Crystal record: Zr2Sc2Co3Ga (P4/mmm)

Zr2Sc2Co3Ga was built from Sc4Co3Ga (P4/mmm; itself a constructed crystal) by making a 4 + 4 superlattice of Sc and Zr (001) planes (on the ordered crystal's own axes). The last PBEsol run on this cell left a force of 0.08 eV/Å, so it isn't at rest in the electronic state that this run found.

Method
VASP relaxed the cell in PBEsol, with PBE PAW potentials (Sc_sv, Co, Ga_d, Zr_sv), a 450 eV cutoff, Gaussian smearing of 0.1 eV.

Computing times, on virtual CPUs of a shared Intel Xeon server
Method | k-points | One run
PBEsol (VASP) | 10×10×1 | not given
PBEsol+DMFT (w2dynamics) | 12×12×2 | 14 min on 16 CPUs
One run is the wall time to compute the 16-atom cell from scratch, at fixed geometry with those k-points, plus any analysis of its bands, orbitals and charges, which differs between methods. DMFT's k-points and times are for primitive cells, which can have fewer atoms, and one run covers its bands and all the iterations of its loop.

The anisotropy is the energy with the spins across an axis, as a mean over such directions, less that with them along it. Here that axis is the crystal's main axis of symmetry. It is the spin-orbit part alone, with no dipolar or shape energy, for a perfectly ordered crystal at 0 K, from the magnetic force theorem on a finer k-mesh than the one listed (in the first method, 21×21×3). In tests on 17 metals, PBEsol gave the measured sign for 16, but came within a factor of two for only 10. Bulk Zr2Sc2Co3Ga (4 + 4 superlattice) was computed with parallel spins. At its relaxed geometry under PBEsol, one antiparallel start ends within 15 meV per magnetic atom, so the true order is left open.

Properties
Method | Formation energy (eV/atom) | Spin moment per atom (μB) | Volume per atom (Å³) | Magnetocrystalline anisotropy (positive for an easy axis), in meV/atom
PBEsol | −0.405 | 0.02 | 15.85 | 0.002

It has no band gap in PBEsol. Dynamical mean-field theory (PBEsol+DMFT in w2dynamics; U = 7.3 eV and J = 0.88 eV on Co d) describes the paramagnet at 600 K. Such results depend on U and J. The paramagnet is a Fermi liquid. It has a mass enhancement of 1.6 and no large unscreened d moment.

Structure
data_Zr2Sc2Co3Ga
_symmetry_space_group_name_H-M 'P4/mmm'
_symmetry_Int_Tables_number 123
_cell_length_a 3.097
_cell_length_b 3.097
_cell_length_c 26.444
_cell_angle_alpha 90
_cell_angle_beta 90
_cell_angle_gamma 90
loop_
_atom_site_label
_atom_site_fract_x
_atom_site_fract_y
_atom_site_fract_z
Zr1 0 0 0.1957
Sc1 0 0 0.3144
Zr2 0 0 0.0737
Sc2 0 0 0.4297
Co1 0.5 0.5 0.2531
Co2 0.5 0.5 0.1381
Co3 0.5 0.5 0.3728
Ga1 0.5 0.5 0
Ga2 0.5 0.5 0.5